Relaxed structures: C2/m Ca3V2O8(201) on I-42d CuInS2(103)

1 cell of Ca3V2O8(201) on 1 of CuInS2(103), with [010] along [010]; the film is strained by +0.2% and −1.5% in the plane and +0.8% along its normal. The learned potential PET-MAD placed the film on the substrate, for up to three pairs of terminations. DFT then relaxed up to 6 Å on each side of the interface, with the rest of the substrate held and the rest of the film rigid, and the same atoms of each slab alone.

The interface (21 Ca, 16 Cu, 16 In, 56 O, 32 S and 14 V atoms), relaxed in r2SCAN+rVV10:
155
Lattice="5.4971 0 0 -2.7485 9.9401 0 0 0 60.48" pbc="T T F"
S 1.48 9.697 7.487
Cu 2.813 1.105 8.272
S 1.555 6.146 8.261
Cu 0.409 8.055 8.608
In 0.388 4.387 9.289
S 1.416 2.138 9.489
In 5.398 0.118 9.584
S -1.375 8.059 9.99
Cu 2.554 6.288 10.296
S 3.955 4.421 10.828
Cu 2.846 2.458 11.293
S 4.157 0.634 11.713
In -0.02 8.569 11.996
S 1.538 6.65 12.363
In 0 4.74 12.778
S 1.374 2.693 13.073
Cu 0 0.91 13.546
S -1.534 8.935 13.93
Cu 2.748 7.02 14.313
S -1.374 5.238 14.786
In 2.748 3.19 15.081
S 4.282 1.275 15.465
In 0 9.3 15.848
S 1.374 7.253 16.143
Cu 0 5.47 16.616
S 1.215 3.555 17
Cu 0 1.64 17.383
S -1.374 9.798 17.856
In 2.748 7.75 18.151
S -1.215 5.835 18.535
In 2.748 3.92 18.918
S 4.123 1.873 19.213
Cu 2.748 0.09 19.686
S 1.215 8.115 20.069
Cu 0 6.2 20.453
S 1.374 4.418 20.926
In 0 2.37 21.221
S 1.534 0.455 21.604
In 2.749 8.48 21.988
S -1.374 6.433 22.283
Cu 2.748 4.65 22.756
S 3.963 2.735 23.139
Cu 2.748 0.82 23.523
S 1.374 8.978 23.996
In 0 6.93 24.291
S 1.534 5.015 24.674
In 0 3.1 25.058
S 1.374 1.053 25.353
Cu 2.748 9.21 25.826
S -1.513 7.296 26.246
Cu 2.724 5.405 26.614
S 4.106 3.603 27.055
In 2.777 1.522 27.317
S 1.545 9.548 27.734
In -0.01 7.683 28.207
S 1.347 5.594 28.463
Cu 0.002 3.78 28.868
S 1.185 1.847 29.191
Cu 2.767 9.855 29.683
S -1.381 8.09 30.236
In 2.851 5.99 30.37
S -1.13 4.117 30.849
In 2.918 2.121 30.893
S 4.104 0.105 31.452
O 2.195 6.353 32.404
O 1.788 3.116 32.481
O -0.615 6.277 33.177
Ca -1.891 8.229 33.317
O 1.418 0.584 33.467
V 0.982 6.513 33.648
V 1.129 2.226 33.797
Ca 3.471 4.425 33.767
Ca 3.732 0.488 34.076
O -0.523 2.556 34.22
O 1.191 8.106 34.258
O 1.44 5.395 34.836
O 2.227 2.673 35.041
O -1.749 7.351 35.524
O 5.313 0.117 35.758
O 2.704 0.13 36.089
O 4.021 4.586 36.131
Ca 3.996 2.25 36.705
V -1.546 6.213 36.739
V 1.158 0.389 36.774
Ca 1.134 4.31 36.825
Ca 1.396 8.27 36.814
O 0.905 1.991 37.337
O -0.044 6.434 37.548
O 2.629 6.433 37.82
O -1.749 9.295 38.082
O 3.75 0.952 38.494
O -0.347 3.758 38.779
O 2.328 3.774 38.793
O 0.977 8.289 39.287
V 3.745 4.02 39.726
Ca 0.995 5.956 39.712
Ca 0.994 1.99 39.794
Ca -1.75 7.961 39.867
V 0.996 9.895 39.85
O 3.759 5.625 40.291
O 2.34 0.221 40.798
O 5.165 0.195 40.782
O 3.748 3.014 41.076
O 1.001 4.61 41.488
O -0.421 7.433 41.787
O 2.402 7.417 41.773
O 0.977 2.008 42.281
V 0.997 7.679 42.72
Ca -1.753 9.615 42.706
V 0.996 3.614 42.844
Ca 3.742 5.649 42.788
Ca 3.748 1.68 42.861
O 1.011 9.284 43.285
O -0.409 3.88 43.792
O 2.416 3.854 43.776
O 1 6.673 44.07
O -1.747 8.269 44.481
O 2.402 1.136 44.766
O 5.076 1.152 44.78
O 3.725 5.667 45.275
V 0.997 1.397 45.714
Ca 3.744 3.333 45.7
V -1.752 7.273 45.838
Ca 0.994 9.308 45.782
Ca 0.999 5.339 45.854
O 1.011 3.003 46.279
O -0.332 7.513 46.77
O 2.34 7.539 46.786
O 1 0.391 47.064
O 3.75 1.988 47.475
O 2.509 4.802 47.738
O -0.236 4.876 47.695
O 0.668 9.34 48.361
V 3.906 5.032 48.706
Ca -1.743 8.857 48.696
V 3.775 1.006 48.843
Ca 1.014 3.117 48.79
Ca 1.009 6.9 48.782
O -1.432 6.621 49.397
O -0.129 1.046 49.498
O 4.156 3.822 49.841
O 2.581 1.523 49.978
O 1.366 5.123 50.198
O 2.167 8.328 50.478
Ca 0.968 0.618 51.462
O -0.542 8.593 51.497
O 0.708 2.82 51.729
Ca 3.858 2.838 51.805
V 1.073 4.527 51.79
Ca 3.55 6.69 51.818
V 1.166 8.791 51.836
O 4.246 0.51 52.242
O -0.233 5.307 52.464
O 2.564 4.653 52.592
O 1.783 7.797 52.995

The strained slab of C2/m Ca3V2O8(201) alone (21 Ca, 56 O and 14 V atoms), relaxed in r2SCAN+rVV10:
91
Lattice="5.4971 0 0 -2.7485 9.9401 0 0 0 33.6" pbc="T T F"
O 0.215 3.416 6.59
O -0.565 6.546 6.982
O 2.239 5.911 7.136
O 0.481 0.766 7.356
V 0.825 2.422 7.752
Ca 3.95 4.518 7.779
V 0.916 6.681 7.798
Ca -1.878 8.359 7.756
O 1.283 8.386 7.866
Ca 3.762 0.645 8.11
O 2.535 2.615 8.089
O -0.169 2.9 9.111
O 0.598 6.087 9.388
O -0.596 9.691 9.599
O 3.331 7.386 9.732
O 4.856 0.227 10.082
O 3.407 4.592 10.187
V 0.956 0.266 10.733
Ca 0.982 4.312 10.807
Ca 0.965 8.103 10.807
Ca 3.725 2.353 10.881
V 3.577 6.18 10.876
O 1.317 1.869 11.226
O -0.528 6.411 11.849
O 2.217 6.337 11.884
O -1.754 9.216 12.098
O 3.744 0.873 12.51
O -0.352 3.679 12.795
O 2.322 3.695 12.809
O 0.971 8.21 13.304
V 3.74 3.941 13.742
Ca 0.99 5.877 13.729
Ca 0.988 1.911 13.811
Ca -1.755 7.882 13.883
V 0.99 9.816 13.866
O 3.753 5.547 14.308
O 2.334 0.142 14.815
O 5.159 0.116 14.799
O 3.743 2.935 15.092
O 0.995 4.532 15.504
O 2.396 7.338 15.789
O -0.427 7.354 15.803
O 0.971 1.929 16.297
V 0.991 7.6 16.736
Ca -1.759 9.536 16.723
Ca 3.736 5.57 16.805
Ca 3.742 1.601 16.877
V 0.99 3.535 16.86
O 1.005 9.206 17.301
O -0.414 3.801 17.808
O 2.41 3.775 17.793
O 0.994 6.594 18.086
O -1.753 8.191 18.498
O 2.396 1.057 18.783
O 5.07 1.073 18.797
O 3.72 5.588 19.291
V 0.991 1.319 19.73
Ca 3.738 3.255 19.716
Ca 0.988 9.229 19.798
Ca 0.993 5.26 19.871
V -1.758 7.194 19.854
O 1.005 2.925 20.295
O -0.338 7.434 20.786
O 2.334 7.46 20.802
O 0.994 0.313 21.08
O 3.744 1.909 21.491
O -0.242 4.798 21.711
O 2.504 4.723 21.754
O 0.662 9.261 22.377
V 3.9 4.953 22.722
Ca -1.749 8.778 22.712
Ca 1.008 3.038 22.806
Ca 1.003 6.821 22.799
V 3.769 0.927 22.859
O -1.438 6.542 23.413
O -0.135 0.967 23.514
O 4.151 3.743 23.857
O 2.576 1.445 23.995
O 1.361 5.044 24.214
O 2.161 8.249 24.494
Ca 0.962 0.539 25.478
O -0.547 8.514 25.513
O 0.702 2.741 25.745
Ca 3.852 2.759 25.821
V 1.068 4.448 25.806
Ca 3.545 6.611 25.835
V 1.16 8.713 25.852
O 4.24 0.431 26.258
O -0.239 5.229 26.48
O 2.558 4.574 26.608
O 1.778 7.718 27.011

The interface (21 Ca, 16 Cu, 16 In, 56 O, 32 S and 14 V atoms), relaxed in r2SCAN+rVV10:
155
Lattice="5.4971 0 0 -2.7485 9.9401 0 0 0 60.48" pbc="T T F"
S 1.615 1.602 7.595
S -1.238 7.577 8.409
In -2.329 9.812 8.545
S 4.051 3.594 9.297
In 3.095 5.795 9.525
Cu 2.523 1.773 9.621
S 1.226 9.82 10.099
Cu -0.121 7.92 10.391
S 1.232 6.123 11.051
In -0.005 3.933 11.251
S 1.545 2.067 11.688
In -0.043 0.182 12.061
S -1.378 8.098 12.338
Cu 2.752 6.288 12.788
S 3.963 4.375 13.209
Cu 2.748 2.46 13.592
S 4.123 0.678 14.065
In 0 8.57 14.36
S 1.534 6.655 14.743
In 0 4.74 15.127
S 1.374 2.693 15.422
Cu 0 0.91 15.895
S -1.534 8.935 16.278
Cu 2.748 7.02 16.662
S -1.374 5.238 17.135
In 2.748 3.19 17.43
S 4.282 1.275 17.813
In 0 9.3 18.197
S 1.374 7.253 18.492
Cu 0 5.47 18.965
S 1.215 3.555 19.348
Cu 0 1.64 19.732
S -1.374 9.798 20.205
In 2.748 7.75 20.5
S -1.215 5.835 20.883
In 2.748 3.92 21.267
S 4.123 1.873 21.562
Cu 2.748 0.09 22.034
S 1.215 8.115 22.418
Cu 0 6.2 22.802
S 1.374 4.418 23.275
In 0 2.37 23.569
S 1.534 0.455 23.953
In 2.749 8.48 24.337
S -1.374 6.433 24.631
Cu 2.748 4.65 25.104
S 3.963 2.735 25.488
Cu 2.748 0.82 25.872
S 1.374 8.978 26.345
In -0.047 6.949 26.682
S 1.528 5.055 27.042
In 0.004 3.115 27.388
S 1.4 1.095 27.686
Cu 2.915 9.158 28.031
S -1.521 7.257 28.706
Cu 2.582 5.39 29.057
S 4.074 3.649 29.35
In 2.72 1.598 29.758
S 1.481 9.572 29.793
In 0.216 7.596 30.49
Cu 0.313 3.862 30.696
S 1.55 5.644 31.097
Cu 5.31 0.35 31.537
S 1.23 2.031 31.634
O -0.019 8.095 32.643
O 3.853 1.106 32.781
O 2.834 8.702 32.929
O 3.762 3.967 33.237
Ca -1.469 6.318 33.613
V 1.416 8.142 33.671
V 4.118 2.377 33.847
Ca 1.452 4.176 33.808
Ca 1.779 0.263 33.87
O 1.712 6.535 34.192
O 0.214 2.288 34.523
O 1.006 9.08 35.022
O 2.955 2 35.063
O -0.246 5.007 35.482
O -1.37 7.559 35.455
O 2.479 4.635 35.94
O 1.128 0.275 36.169
V 4.051 4.55 36.628
Ca 4.143 0.605 36.748
Ca 1.291 2.569 36.675
Ca 1.155 6.566 36.703
V -1.481 8.606 36.759
O 4.394 2.971 37.191
O 2.568 8.341 37.62
O -0.116 8.374 37.769
O -1.33 5.56 37.976
O 1.42 3.963 38.388
O -0.002 1.141 38.686
O 2.821 1.157 38.673
O 1.396 6.566 39.181
V 1.416 0.895 39.62
Ca 1.414 8.899 39.606
Ca 4.161 2.925 39.688
V 1.415 4.96 39.744
Ca -1.331 6.894 39.761
O -1.319 9.23 40.185
O 0.01 4.694 40.692
O 2.835 4.72 40.676
O 1.419 1.901 40.97
O 4.168 0.304 41.381
O -0.002 7.422 41.68
O 2.821 7.438 41.666
O 4.144 2.907 42.175
Ca -1.335 5.24 42.6
V 1.416 7.176 42.614
V 4.163 1.301 42.738
Ca -1.336 9.206 42.682
Ca 1.418 3.235 42.754
O 1.429 5.571 43.179
O 2.759 1.035 43.686
O 0.086 1.061 43.67
O 1.419 8.182 43.964
O -1.329 6.586 44.375
O 0.072 3.779 44.66
O 2.746 3.763 44.674
O -1.353 9.188 45.169
Ca 1.414 1.581 45.594
V 4.164 3.517 45.608
Ca 1.412 5.547 45.676
V -1.334 7.582 45.731
Ca 1.418 9.516 45.748
O 4.178 1.912 46.173
O 0.086 7.342 46.664
O 2.759 7.316 46.68
O 4.167 4.524 46.958
O 1.42 2.927 47.369
O 2.932 0.039 47.588
O 0.18 0.113 47.632
O 1.087 5.515 48.255
Ca -1.325 5.998 48.59
V -1.173 9.823 48.6
Ca 4.182 1.798 48.684
V 1.445 3.909 48.737
Ca 1.428 7.955 48.676
O -1.014 8.234 49.291
O 3.038 3.869 49.391
O 1.827 1.093 49.735
O 0.252 3.392 49.872
O 1.785 9.732 50.092
O 2.586 6.527 50.372
Ca 4.135 4.297 51.356
O -0.123 6.262 51.391
O 3.875 2.095 51.623
V 4.241 0.388 51.683
Ca 1.528 2.077 51.699
V 1.585 6.064 51.729
Ca -1.528 8.165 51.712
O 1.916 4.405 52.136
O 0.185 9.547 52.358
O 0.234 0.262 52.486
O 2.202 7.058 52.888
